Relaxed structures: AgIn2 with Pb on 6 of 16 In sites

The cell and atoms relaxed within their starting symmetry. The learned potential PET-MAD chose the sites of any additives.

The crystal (Ag8In10Pb6), relaxed in r2SCAN:
{"group": "C2", "cell": {"a": 11.507, "b": 14.084, "c": 9.108, "beta": 129.07}, "sites": [["Ag", "2a", 0, 0.3731, 0], ["Ag", "2a", 0, 0.8597, 0], ["Ag", "2b", 0, 0.1322, 0.5], ["Ag", "2b", 0, 0.6415, 0.5], ["Ag", "4c", 0.245, 0.6364, 0.4872], ["Ag", "4c", 0.2494, 0.8665, 0.9957], ["In", "4c", 0.0393, 0.2059, 0.8321], ["In", "4c", 0.0529, 0.6968, 0.8508], ["In", "4c", 0.2061, 0.5448, 0.1585], ["In", "4c", 0.2064, 0.2957, 0.6685], ["In", "4c", 0.2122, 0.7959, 0.6678], ["Pb", "4c", 0.0484, 0.9522, 0.3471], ["Pb", "4c", 0.0501, 0.4549, 0.3501], ["Pb", "4c", 0.2007, 0.0475, 0.1542]]}
